Relaxed structures from a DFT study of interstitial O at the coincidence interface of tetragonal MoSi2(110) with N-terminated TiN(111)

They can include metastable forms and reference structures, such as a clean host or a free molecule. Learned potentials proposed many of the starting structures, and made any amorphous part.

A slab (Mo26N36OSi52Ti27, net moment 1.3 μB), relaxed in r2SCAN with the first 30 atoms held:
142
Lattice="9.0347 0 0 4.4959 7.8367 0 0 0 35.65" pbc="T T F"
Ti 1.481 0.875 12.351
Ti 4.508 0.895 12.445
Ti 7.517 0.874 12.396
Ti 2.994 3.488 12.399
Ti 5.972 3.499 12.375
Ti 9.009 3.476 12.351
Ti 4.486 6.066 12.375
Ti 10.533 6.091 12.445
Ti 7.482 6.087 12.453
N 2.892 0.066 13.424
N 4.514 2.606 13.414
N 9.011 5.101 13.424
N 6.029 5.245 13.409
N 12.02 5.245 13.414
N 6.098 0.053 13.511
N 10.524 2.616 13.512
N 0.005 0.003 13.567
N 7.52 2.629 13.567
Mo 9.047 1.76 15.047
Si 2.433 0.372 15.161
Si 6.674 0.386 15.235
Si 2.192 3.023 15.203
Si 6.799 3.035 15.232
Si 9.047 4.551 15.161
Si 4.495 7.013 15.232
Mo 4.515 1.828 15.449
Mo 11.346 5.633 15.449
Mo 6.718 5.645 15.455
Si 4.536 4.381 15.595
Si 8.975 6.952 15.67
N 2.998 0.001 6.501
N 6.01 0.002 6.505
N 9.02 0.001 6.502
N 4.497 2.613 6.504
N 7.507 2.613 6.502
N 10.519 2.613 6.5
N 5.995 5.226 6.502
N 9.007 5.226 6.501
N 12.018 5.227 6.504
Ti 2.991 1.741 7.241
Ti 6 1.741 7.247
Ti 9.014 1.741 7.234
Ti 4.49 4.354 7.247
Ti 7.501 4.354 7.242
Ti 10.512 4.355 7.241
Ti 5.988 6.966 7.242
Ti 9 6.966 7.247
Ti 12.01 6.965 7.247
N 1.497 0.873 8.787
N 4.506 0.868 8.789
N 7.514 0.873 8.792
N 2.989 3.485 8.782
N 6.004 3.486 8.78
N 9.016 3.49 8.787
N 4.491 6.099 8.78
N 7.51 6.104 8.783
N 10.509 6.103 8.789
Ti 3.012 0.008 9.9
Ti 6.017 0.006 9.921
Ti 9.022 0 9.893
Ti 4.508 2.617 9.909
Ti 7.507 2.615 9.893
Ti 10.533 2.622 9.878
Ti 6.01 5.234 9.899
Ti 9.019 5.235 9.899
Ti 12.027 5.234 9.909
N 2.994 1.748 11.124
N 6.013 1.745 11.138
N 9.014 1.742 11.129
N 7.511 4.358 11.121
N 10.519 4.354 11.124
N 5.997 6.973 11.121
N 12.019 6.974 11.138
N 4.494 4.357 11.15
N 9.01 6.972 11.154
Si 10.126 2.385 17.5
Si 3.378 1.129 17.615
Si 7.934 1.116 17.559
Si 5.642 2.396 17.616
Mo 7.901 3.698 17.589
Si 10.174 4.995 17.614
Si 12.4 6.328 17.616
Mo 5.619 7.639 17.589
Mo 3.365 3.702 17.666
Si 5.655 5.029 17.669
Si 7.863 6.307 17.709
Mo 10.166 7.641 17.658
Si 2.242 0.445 19.869
Si 6.775 0.444 19.891
Mo 4.518 1.746 19.89
Mo 9.034 1.752 19.867
Si 2.258 3.06 19.883
Si 6.79 3.063 19.858
Si 4.484 4.349 19.887
Si 9.014 4.348 19.866
Mo 6.761 5.67 19.892
Mo 11.277 5.675 19.888
Si 4.518 6.992 19.858
Si 9.038 6.988 19.901
Si 3.4 1.107 22.146
Si 7.92 1.107 22.125
Si 5.633 2.4 22.142
Si 10.15 2.397 22.145
Mo 3.382 3.71 22.148
Mo 7.895 3.712 22.133
Si 10.166 5.022 22.134
Si 12.402 6.316 22.13
Mo 5.631 7.627 22.141
Mo 10.148 7.63 22.148
Si 5.644 5.021 22.162
Si 7.875 6.316 22.165
Si 2.266 0.44 24.433
Si 6.785 0.447 24.414
Mo 4.522 1.757 24.41
Mo 9.029 1.762 24.378
Si 2.266 3.059 24.43
Si 6.771 3.069 24.402
Si 8.994 4.353 24.392
Mo 6.765 5.669 24.426
Mo 11.282 5.663 24.391
Si 4.518 6.982 24.387
Si 9.037 6.987 24.413
Si 4.503 4.365 24.453
Si 10.117 5.085 26.531
Si 10.144 2.28 26.608
Mo 7.905 3.717 26.629
Si 12.448 6.319 26.598
Mo 5.627 7.618 26.588
Mo 10.208 7.606 26.613
Si 3.545 1.07 26.73
Si 7.919 1.094 26.691
Si 5.652 2.408 26.658
Mo 3.363 3.733 26.675
Si 7.888 6.375 26.737
Si 5.62 5.028 26.873
Mo 9.765 3.762 28.549
Mo 2.346 1.801 28.722
Si 10.582 6.186 28.713
Si 6.559 7.06 28.798
Si 7.648 5.05 28.864
Si 3.147 4.25 29.102
O 12 5.864 29.623

A slab (Mo26N36OSi52Ti27, net moment 0.9 μB), relaxed in r2SCAN with the first 30 atoms held:
142
Lattice="9.0347 0 0 4.4959 7.8367 0 0 0 35.65" pbc="T T F"
Ti 1.481 0.875 12.351
Ti 4.508 0.895 12.445
Ti 7.517 0.874 12.396
Ti 2.994 3.488 12.399
Ti 5.972 3.499 12.375
Ti 9.009 3.476 12.351
Ti 4.486 6.066 12.375
Ti 10.533 6.091 12.445
Ti 7.482 6.087 12.453
N 2.892 0.066 13.424
N 4.514 2.606 13.414
N 9.011 5.101 13.424
N 6.029 5.245 13.409
N 12.02 5.245 13.414
N 6.098 0.053 13.511
N 10.524 2.616 13.512
N 0.005 0.003 13.567
N 7.52 2.629 13.567
Mo 9.047 1.76 15.047
Si 2.433 0.372 15.161
Si 6.674 0.386 15.235
Si 2.192 3.023 15.203
Si 6.799 3.035 15.232
Si 9.047 4.551 15.161
Si 4.495 7.013 15.232
Mo 4.515 1.828 15.449
Mo 11.346 5.633 15.449
Mo 6.718 5.645 15.455
Si 4.536 4.381 15.595
Si 8.975 6.952 15.67
N 2.998 0.001 6.501
N 6.01 0.002 6.505
N 9.02 0.001 6.502
N 4.497 2.613 6.504
N 7.507 2.613 6.502
N 10.519 2.613 6.5
N 5.995 5.226 6.502
N 9.007 5.226 6.501
N 12.018 5.227 6.504
Ti 2.991 1.741 7.241
Ti 6 1.741 7.247
Ti 9.014 1.741 7.234
Ti 4.49 4.354 7.247
Ti 7.501 4.354 7.242
Ti 10.512 4.355 7.241
Ti 5.988 6.966 7.242
Ti 9 6.966 7.247
Ti 12.01 6.965 7.247
N 1.497 0.873 8.787
N 4.506 0.868 8.789
N 7.514 0.873 8.792
N 2.989 3.485 8.782
N 6.004 3.486 8.78
N 9.016 3.49 8.787
N 4.491 6.099 8.78
N 7.51 6.103 8.783
N 10.509 6.103 8.789
Ti 3.012 0.008 9.9
Ti 6.017 0.006 9.921
Ti 9.022 0 9.893
Ti 4.508 2.617 9.909
Ti 7.507 2.615 9.893
Ti 10.533 2.622 9.878
Ti 6.01 5.234 9.899
Ti 9.019 5.235 9.899
Ti 12.027 5.234 9.909
N 2.994 1.748 11.124
N 6.013 1.745 11.138
N 9.014 1.741 11.129
N 7.511 4.358 11.121
N 10.519 4.354 11.124
N 5.997 6.973 11.121
N 12.019 6.974 11.138
N 4.494 4.357 11.15
N 9.01 6.972 11.154
Si 10.125 2.385 17.5
Si 3.378 1.128 17.616
Si 7.934 1.116 17.559
Si 5.642 2.396 17.617
Mo 7.9 3.698 17.587
Si 10.174 4.994 17.614
Si 12.4 6.328 17.617
Mo 5.618 7.638 17.589
Mo 3.365 3.702 17.665
Si 5.654 5.028 17.669
Si 7.862 6.307 17.709
Mo 10.166 7.641 17.657
Si 2.24 0.445 19.872
Si 6.774 0.444 19.891
Mo 4.517 1.745 19.888
Mo 9.033 1.754 19.865
Si 2.257 3.06 19.882
Si 6.79 3.063 19.858
Si 4.482 4.349 19.888
Si 9.014 4.348 19.869
Mo 6.76 5.668 19.891
Mo 11.276 5.676 19.887
Si 4.517 6.992 19.861
Si 9.038 6.988 19.897
Si 3.396 1.105 22.148
Si 7.92 1.106 22.121
Si 5.629 2.4 22.142
Si 10.15 2.397 22.143
Mo 3.378 3.71 22.143
Mo 7.897 3.709 22.135
Si 10.166 5.023 22.142
Si 7.876 6.318 22.15
Si 12.402 6.317 22.135
Mo 5.628 7.63 22.14
Mo 10.146 7.63 22.147
Si 5.643 5.023 22.165
Si 2.264 0.434 24.444
Si 6.787 0.446 24.391
Mo 9.035 1.747 24.384
Mo 4.512 1.758 24.402
Si 2.268 3.06 24.435
Si 6.769 3.06 24.405
Si 4.489 4.356 24.435
Si 8.986 4.362 24.4
Mo 6.748 5.673 24.405
Mo 11.283 5.665 24.399
Si 4.51 6.987 24.42
Si 9.03 6.987 24.417
Si 10.094 2.353 26.574
Mo 7.882 3.738 26.615
Si 10.129 5.084 26.555
Mo 5.636 7.613 26.641
Mo 10.191 7.64 26.575
Si 3.548 1.057 26.738
Si 7.894 1.12 26.672
Si 5.641 2.416 26.665
Mo 3.358 3.729 26.708
Si 5.617 5.01 26.667
Si 12.423 6.327 26.673
Si 7.87 6.364 26.772
Mo 2.203 1.609 28.644
Mo 9.883 3.77 28.581
Si 9.935 6.281 28.628
O 5.743 7.614 28.813
Si 7.726 5.041 28.882
Si 3.206 3.947 29.164
Si 7.056 7.085 29.71

A slab (Mo26N36OSi52Ti27, net moment 1 μB), relaxed in r2SCAN with the first 30 atoms held:
142
Lattice="9.0347 0 0 4.4959 7.8367 0 0 0 35.65" pbc="T T F"
Ti 1.481 0.875 12.351
Ti 4.508 0.895 12.445
Ti 7.517 0.874 12.396
Ti 2.994 3.488 12.399
Ti 5.972 3.499 12.375
Ti 9.009 3.476 12.351
Ti 4.486 6.066 12.375
Ti 10.533 6.091 12.445
Ti 7.482 6.087 12.453
N 2.892 0.066 13.424
N 4.514 2.606 13.414
N 9.011 5.101 13.424
N 6.029 5.245 13.409
N 12.02 5.245 13.414
N 6.098 0.053 13.511
N 10.524 2.616 13.512
N 0.005 0.003 13.567
N 7.52 2.629 13.567
Mo 9.047 1.76 15.047
Si 2.433 0.372 15.161
Si 6.674 0.386 15.235
Si 2.192 3.023 15.203
Si 6.799 3.035 15.232
Si 9.047 4.551 15.161
Si 4.495 7.013 15.232
Mo 4.515 1.828 15.449
Mo 11.346 5.633 15.449
Mo 6.718 5.645 15.455
Si 4.536 4.381 15.595
Si 8.975 6.952 15.67
N 2.998 0.001 6.501
N 6.01 0.002 6.505
N 9.02 0.001 6.502
N 4.497 2.613 6.504
N 7.507 2.613 6.502
N 10.519 2.613 6.5
N 5.995 5.226 6.502
N 9.007 5.226 6.501
N 12.018 5.227 6.504
Ti 2.991 1.741 7.241
Ti 6 1.741 7.247
Ti 9.014 1.741 7.234
Ti 4.49 4.354 7.247
Ti 7.501 4.354 7.242
Ti 10.512 4.355 7.241
Ti 5.989 6.966 7.242
Ti 9 6.966 7.247
Ti 12.01 6.965 7.247
N 1.497 0.873 8.787
N 4.506 0.868 8.789
N 7.514 0.873 8.792
N 2.989 3.485 8.782
N 6.004 3.486 8.78
N 9.016 3.491 8.787
N 4.491 6.099 8.78
N 7.51 6.104 8.783
N 10.509 6.103 8.788
Ti 3.012 0.008 9.9
Ti 6.017 0.006 9.92
Ti 9.022 0 9.893
Ti 4.508 2.617 9.909
Ti 7.507 2.615 9.893
Ti 10.533 2.622 9.878
Ti 6.01 5.234 9.899
Ti 9.019 5.235 9.899
Ti 12.027 5.234 9.91
N 2.994 1.747 11.124
N 6.013 1.745 11.138
N 9.014 1.742 11.129
N 7.511 4.358 11.121
N 10.519 4.354 11.124
N 5.997 6.973 11.121
N 12.019 6.974 11.138
N 4.494 4.357 11.151
N 9.01 6.972 11.155
Si 10.124 2.386 17.497
Si 3.377 1.13 17.615
Si 7.933 1.117 17.557
Si 5.64 2.397 17.616
Mo 7.899 3.699 17.591
Si 10.173 4.997 17.613
Si 12.399 6.33 17.615
Mo 5.617 7.641 17.592
Mo 3.364 3.704 17.668
Si 5.654 5.031 17.669
Si 7.86 6.308 17.709
Mo 10.164 7.642 17.66
Si 2.238 0.447 19.869
Si 6.771 0.447 19.889
Mo 4.514 1.747 19.892
Mo 9.031 1.756 19.87
Si 2.257 3.064 19.882
Si 6.786 3.066 19.855
Si 4.481 4.352 19.888
Si 9.011 4.351 19.863
Mo 6.758 5.671 19.895
Mo 11.274 5.68 19.89
Si 4.516 6.995 19.861
Si 9.034 6.991 19.899
Si 3.393 1.11 22.146
Si 7.914 1.108 22.116
Si 5.621 2.403 22.146
Si 10.151 2.399 22.135
Mo 3.378 3.716 22.148
Mo 7.888 3.718 22.137
Si 10.167 5.03 22.128
Si 12.401 6.321 22.138
Mo 5.63 7.628 22.147
Si 5.637 5.025 22.165
Si 7.868 6.321 22.166
Mo 10.142 7.634 22.154
Si 6.772 0.449 24.406
Mo 9.036 1.746 24.364
Mo 4.502 1.773 24.414
Si 2.275 3.076 24.424
Si 6.755 3.064 24.387
Si 9 4.357 24.351
Mo 11.294 5.666 24.397
Si 4.527 6.996 24.408
Si 9.029 7.006 24.411
Si 2.266 0.45 24.46
Si 4.491 4.363 24.484
Mo 6.748 5.688 24.455
Si 10.103 2.38 26.508
Si 10.062 5.133 26.5
Si 7.888 1.125 26.644
Mo 7.907 3.709 26.553
Si 12.468 6.346 26.623
Mo 10.189 7.635 26.566
Si 5.63 2.404 26.652
Si 7.891 6.333 26.708
Mo 5.614 7.655 26.681
Si 3.555 1.08 26.833
Mo 3.293 3.75 26.75
Si 5.612 4.961 26.924
Mo 9.692 3.826 28.522
Si 11.132 5.864 28.598
Mo 1.99 1.738 28.654
Si 7.267 4.829 28.786
O 5.614 7.69 28.855
Si 7.229 7.166 28.974
Si 3.16 3.856 29.319

A slab (Mo26N36OSi52Ti27, net moment 1.5 μB), relaxed in r2SCAN with the first 30 atoms held:
142
Lattice="9.0347 0 0 4.4959 7.8367 0 0 0 35.65" pbc="T T F"
Ti 1.481 0.875 12.351
Ti 4.508 0.895 12.445
Ti 7.517 0.874 12.396
Ti 2.994 3.488 12.399
Ti 5.972 3.499 12.375
Ti 9.009 3.476 12.351
Ti 4.486 6.066 12.375
Ti 10.533 6.091 12.445
Ti 7.482 6.087 12.453
N 2.892 0.066 13.424
N 4.514 2.606 13.414
N 9.011 5.101 13.424
N 6.029 5.245 13.409
N 12.02 5.245 13.414
N 6.098 0.053 13.511
N 10.524 2.616 13.512
N 0.005 0.003 13.567
N 7.52 2.629 13.567
Mo 9.047 1.76 15.047
Si 2.433 0.372 15.161
Si 6.674 0.386 15.235
Si 2.192 3.023 15.203
Si 6.799 3.035 15.232
Si 9.047 4.551 15.161
Si 4.495 7.013 15.232
Mo 4.515 1.828 15.449
Mo 11.346 5.633 15.449
Mo 6.718 5.645 15.455
Si 4.536 4.381 15.595
Si 8.975 6.952 15.67
O 9.867 7.468 5.39
N 6.105 0.057 6.38
N 2.964 0.037 6.503
N 9.03 0.002 6.519
N 4.528 2.606 6.515
N 7.513 2.621 6.519
N 10.526 2.617 6.51
N 5.998 5.227 6.503
N 9.021 5.178 6.503
N 12.027 5.257 6.515
Ti 8.992 6.962 7.128
Ti 2.992 1.749 7.265
Ti 9.024 1.747 7.255
Ti 6.01 1.837 7.341
Ti 4.506 4.363 7.251
Ti 7.509 4.362 7.263
Ti 10.52 4.351 7.265
Ti 12.098 6.925 7.341
Ti 5.999 6.968 7.263
N 1.499 0.879 8.791
N 4.515 0.864 8.773
N 7.501 0.865 8.774
N 2.993 3.487 8.788
N 5.998 3.484 8.765
N 9.022 3.489 8.791
N 4.486 6.095 8.765
N 7.51 6.103 8.767
N 10.51 6.112 8.773
Ti 3.025 0.01 9.889
Ti 6.015 0.005 9.904
Ti 9.028 0.016 9.924
Ti 4.502 2.62 9.926
Ti 7.524 2.612 9.924
Ti 10.534 2.622 9.887
Ti 6.006 5.232 9.895
Ti 9.027 5.245 9.889
Ti 12.027 5.228 9.926
N 2.995 1.744 11.127
N 6.014 1.744 11.14
N 9.015 1.742 11.135
N 7.512 4.364 11.12
N 10.516 4.356 11.127
N 6.003 6.97 11.12
N 9.01 6.972 11.149
N 12.02 6.975 11.14
N 4.496 4.358 11.155
Si 10.126 2.385 17.499
Si 3.378 1.129 17.615
Si 7.935 1.116 17.558
Si 5.643 2.396 17.616
Mo 7.901 3.698 17.588
Si 10.174 4.995 17.614
Si 12.401 6.328 17.616
Mo 5.619 7.639 17.588
Mo 3.366 3.703 17.667
Si 5.655 5.029 17.669
Si 7.862 6.308 17.709
Mo 10.166 7.641 17.658
Si 2.242 0.445 19.867
Si 6.775 0.445 19.89
Mo 4.518 1.746 19.889
Mo 9.035 1.753 19.866
Si 2.259 3.062 19.883
Si 6.789 3.064 19.857
Si 9.014 4.349 19.867
Si 4.484 4.351 19.889
Mo 6.76 5.67 19.892
Mo 11.276 5.676 19.887
Si 4.517 6.992 19.859
Si 9.037 6.988 19.9
Si 3.398 1.109 22.144
Si 7.917 1.107 22.121
Si 5.632 2.402 22.143
Si 10.152 2.399 22.141
Mo 3.382 3.712 22.144
Mo 7.894 3.713 22.131
Si 10.166 5.024 22.138
Si 12.4 6.315 22.135
Mo 5.631 7.627 22.137
Mo 10.146 7.63 22.148
Si 5.643 5.021 22.17
Si 7.873 6.315 22.165
Si 2.267 0.437 24.423
Si 6.777 0.447 24.413
Mo 4.51 1.769 24.402
Mo 9.028 1.761 24.363
Si 2.273 3.071 24.437
Si 6.765 3.068 24.403
Si 8.997 4.352 24.38
Mo 6.764 5.666 24.432
Mo 11.287 5.658 24.397
Si 4.519 6.982 24.378
Si 9.035 6.992 24.414
Si 4.497 4.363 24.473
Si 10.064 5.108 26.539
Si 10.14 2.291 26.555
Mo 7.921 3.698 26.611
Si 12.47 6.352 26.621
Mo 5.635 7.616 26.567
Mo 10.197 7.625 26.568
Si 3.546 1.063 26.707
Si 7.92 1.098 26.676
Si 5.644 2.411 26.656
Mo 3.339 3.752 26.739
Si 7.896 6.392 26.794
Si 5.644 5.016 26.902
Mo 9.81 3.694 28.551
Si 11.119 5.815 28.618
Mo 2.207 1.604 28.662
Si 7.641 4.936 28.84
Si 6.437 6.865 28.82
Si 3.275 3.783 29.266

A slab (Mo26N36OSi52Ti27, net moment 0.7 μB), relaxed in r2SCAN with the first 30 atoms held:
142
Lattice="9.0347 0 0 4.4959 7.8367 0 0 0 35.65" pbc="T T F"
Ti 1.481 0.875 12.351
Ti 4.508 0.895 12.445
Ti 7.517 0.874 12.396
Ti 2.994 3.488 12.399
Ti 5.972 3.499 12.375
Ti 9.009 3.476 12.351
Ti 4.486 6.066 12.375
Ti 10.533 6.091 12.445
Ti 7.482 6.087 12.453
N 2.892 0.066 13.424
N 4.514 2.606 13.414
N 9.011 5.101 13.424
N 6.029 5.245 13.409
N 12.02 5.245 13.414
N 6.098 0.053 13.511
N 10.524 2.616 13.512
N 0.005 0.003 13.567
N 7.52 2.629 13.567
Mo 9.047 1.76 15.047
Si 2.433 0.372 15.161
Si 6.674 0.386 15.235
Si 2.192 3.023 15.203
Si 6.799 3.035 15.232
Si 9.047 4.551 15.161
Si 4.495 7.013 15.232
Mo 4.515 1.828 15.449
Mo 11.346 5.633 15.449
Mo 6.718 5.645 15.455
Si 4.536 4.381 15.595
Si 8.975 6.952 15.67
N 2.998 0.001 6.501
N 6.01 0.002 6.505
N 9.02 0.001 6.502
N 4.497 2.613 6.504
N 7.507 2.613 6.502
N 10.519 2.613 6.5
N 5.995 5.226 6.502
N 9.007 5.226 6.501
N 12.018 5.227 6.504
Ti 2.991 1.741 7.241
Ti 6 1.741 7.247
Ti 9.014 1.741 7.234
Ti 4.49 4.354 7.247
Ti 7.501 4.354 7.242
Ti 10.512 4.355 7.241
Ti 5.989 6.966 7.242
Ti 9 6.966 7.247
Ti 12.01 6.965 7.247
N 1.497 0.873 8.787
N 4.506 0.868 8.789
N 7.514 0.873 8.792
N 2.989 3.485 8.782
N 6.004 3.486 8.78
N 9.016 3.49 8.787
N 4.491 6.099 8.78
N 7.51 6.104 8.783
N 10.509 6.103 8.789
Ti 3.012 0.008 9.9
Ti 6.017 0.006 9.92
Ti 9.022 0 9.893
Ti 4.508 2.617 9.909
Ti 7.507 2.615 9.893
Ti 10.534 2.622 9.878
Ti 6.01 5.234 9.899
Ti 9.019 5.235 9.899
Ti 12.027 5.234 9.91
N 2.994 1.747 11.124
N 6.013 1.745 11.139
N 9.014 1.742 11.129
N 7.511 4.358 11.121
N 10.519 4.354 11.124
N 5.997 6.973 11.121
N 12.019 6.974 11.139
N 4.494 4.357 11.151
N 9.01 6.972 11.155
Si 10.125 2.385 17.499
Si 3.378 1.129 17.614
Si 7.934 1.117 17.558
Si 5.642 2.396 17.616
Mo 7.9 3.698 17.59
Si 10.172 4.994 17.613
Si 12.4 6.328 17.615
Mo 5.618 7.639 17.59
Mo 3.365 3.703 17.667
Si 5.654 5.029 17.668
Si 7.862 6.307 17.709
Mo 10.165 7.641 17.659
Si 2.241 0.447 19.866
Si 6.775 0.446 19.889
Mo 4.518 1.746 19.891
Mo 9.033 1.753 19.869
Si 2.256 3.061 19.881
Si 6.789 3.064 19.862
Si 4.484 4.35 19.887
Si 9.012 4.348 19.871
Mo 6.76 5.67 19.894
Mo 11.274 5.676 19.888
Si 4.516 6.993 19.855
Si 9.037 6.988 19.897
Si 3.399 1.109 22.142
Si 7.915 1.11 22.123
Si 10.146 2.399 22.146
Mo 3.379 3.711 22.139
Mo 7.895 3.711 22.144
Si 10.162 5.02 22.142
Si 12.399 6.317 22.121
Mo 5.629 7.633 22.139
Mo 10.147 7.631 22.148
Si 5.631 2.4 22.152
Si 5.648 5.022 22.165
Si 7.876 6.318 22.156
Si 2.282 0.432 24.413
Si 6.77 0.449 24.41
Mo 4.506 1.761 24.402
Mo 9.019 1.761 24.398
Si 2.268 3.053 24.424
Si 6.767 3.074 24.436
Si 4.485 4.345 24.426
Si 8.996 4.368 24.418
Mo 6.761 5.664 24.427
Mo 11.292 5.655 24.375
Si 4.514 6.979 24.364
Si 9.04 6.99 24.409
Mo 10.182 7.646 26.546
Si 10.104 2.388 26.563
Si 10.199 5.143 26.57
Si 12.442 6.4 26.623
Mo 5.625 7.632 26.555
Si 7.901 1.152 26.712
Si 5.626 2.391 26.689
Mo 3.354 3.659 26.694
Mo 7.895 3.751 26.684
Si 5.561 5.049 26.678
Si 3.548 1.047 26.839
Si 7.926 6.421 26.813
O 8.046 5.356 28.288
Mo 9.967 3.802 28.544
Mo 1.905 1.322 28.609
Si 11.97 5.398 28.758
Si 6.629 4.532 28.932
Si 5.204 6.589 28.86
Si 3.43 3.114 29.206

A slab (Mo26N36OSi52Ti27, net moment 2.3 μB), relaxed in r2SCAN with the first 30 atoms held:
142
Lattice="9.0347 0 0 4.4959 7.8367 0 0 0 35.65" pbc="T T F"
Ti 1.481 0.875 12.351
Ti 4.508 0.895 12.445
Ti 7.517 0.874 12.396
Ti 2.994 3.488 12.399
Ti 5.972 3.499 12.375
Ti 9.009 3.476 12.351
Ti 4.486 6.066 12.375
Ti 10.533 6.091 12.445
Ti 7.482 6.087 12.453
N 2.892 0.066 13.424
N 4.514 2.606 13.414
N 9.011 5.101 13.424
N 6.029 5.245 13.409
N 12.02 5.245 13.414
N 6.098 0.053 13.511
N 10.524 2.616 13.512
N 0.005 0.003 13.567
N 7.52 2.629 13.567
Mo 9.047 1.76 15.047
Si 2.433 0.372 15.161
Si 6.674 0.386 15.235
Si 2.192 3.023 15.203
Si 6.799 3.035 15.232
Si 9.047 4.551 15.161
Si 4.495 7.013 15.232
Mo 4.515 1.828 15.449
Mo 11.346 5.633 15.449
Mo 6.718 5.645 15.455
Si 4.536 4.381 15.595
Si 8.975 6.952 15.67
O 9.018 0.003 5.094
N 9.025 0.001 6.316
N 4.497 2.611 6.505
N 7.531 2.603 6.511
N 10.498 2.603 6.509
N 6 5.248 6.512
N 9.008 5.225 6.483
N 12.017 5.249 6.514
N 7.476 7.826 6.509
N 10.528 7.826 6.513
Ti 7.51 4.357 7.249
Ti 10.508 4.357 7.248
Ti 9.002 6.961 7.246
Ti 2.991 1.738 7.252
Ti 6.001 1.739 7.258
Ti 4.491 4.353 7.256
Ti 9.012 1.866 7.38
Ti 6.1 6.898 7.396
Ti 11.904 6.9 7.4
N 9.016 3.483 8.746
N 7.506 6.104 8.742
N 10.513 6.103 8.747
N 1.482 0.864 8.763
N 4.507 0.87 8.778
N 7.53 0.864 8.765
N 2.993 3.485 8.773
N 6.002 3.485 8.77
N 4.49 6.12 8.752
Ti 3.015 0.027 9.927
Ti 6.015 0.026 9.946
Ti 9.023 0.005 9.904
Ti 1.514 2.614 9.911
Ti 4.507 2.622 9.905
Ti 7.491 2.606 9.922
Ti 3.013 5.223 9.933
Ti 5.989 5.223 9.924
Ti 9.017 5.239 9.9
N 2.999 1.749 11.132
N 6.009 1.747 11.146
N 9.014 1.745 11.132
N 7.517 4.361 11.121
N 10.512 4.358 11.125
N 6 6.972 11.124
N 12.017 6.974 11.142
N 4.494 4.351 11.158
N 9.01 6.971 11.152
Si 10.125 2.385 17.499
Si 3.378 1.129 17.615
Si 7.934 1.116 17.557
Si 5.643 2.396 17.616
Mo 7.9 3.698 17.588
Si 10.173 4.994 17.614
Si 12.4 6.328 17.616
Mo 5.619 7.639 17.588
Mo 3.366 3.703 17.667
Si 5.654 5.029 17.669
Si 7.863 6.307 17.71
Mo 10.166 7.641 17.658
Si 2.242 0.445 19.867
Si 6.775 0.445 19.89
Mo 4.518 1.745 19.889
Mo 9.034 1.753 19.866
Si 2.258 3.062 19.883
Si 6.789 3.064 19.857
Si 9.014 4.349 19.867
Si 4.484 4.351 19.889
Mo 6.76 5.67 19.892
Mo 11.276 5.676 19.887
Si 4.517 6.992 19.859
Si 9.036 6.988 19.901
Si 3.398 1.109 22.144
Si 7.917 1.107 22.121
Si 5.631 2.402 22.143
Si 10.152 2.399 22.141
Mo 3.382 3.712 22.144
Mo 7.894 3.713 22.131
Si 10.166 5.024 22.138
Si 12.4 6.315 22.135
Mo 5.63 7.627 22.137
Mo 10.145 7.63 22.148
Si 5.642 5.021 22.17
Si 7.873 6.315 22.165
Si 2.266 0.437 24.423
Si 6.776 0.447 24.413
Mo 4.509 1.769 24.402
Mo 9.027 1.761 24.364
Si 2.273 3.071 24.437
Si 6.765 3.068 24.403
Si 8.996 4.352 24.38
Mo 6.763 5.666 24.432
Mo 11.286 5.658 24.397
Si 4.518 6.982 24.378
Si 9.035 6.992 24.414
Si 4.497 4.363 24.473
Si 10.064 5.108 26.539
Si 10.14 2.292 26.556
Mo 7.921 3.699 26.61
Si 12.47 6.353 26.621
Mo 5.634 7.617 26.567
Mo 10.196 7.625 26.568
Si 3.545 1.064 26.708
Si 7.92 1.099 26.676
Si 5.644 2.411 26.656
Mo 3.339 3.752 26.739
Si 7.896 6.392 26.794
Si 5.643 5.016 26.901
Mo 9.809 3.695 28.551
Si 11.118 5.816 28.618
Mo 2.206 1.604 28.662
Si 7.638 4.935 28.84
Si 6.437 6.866 28.82
Si 3.274 3.784 29.265
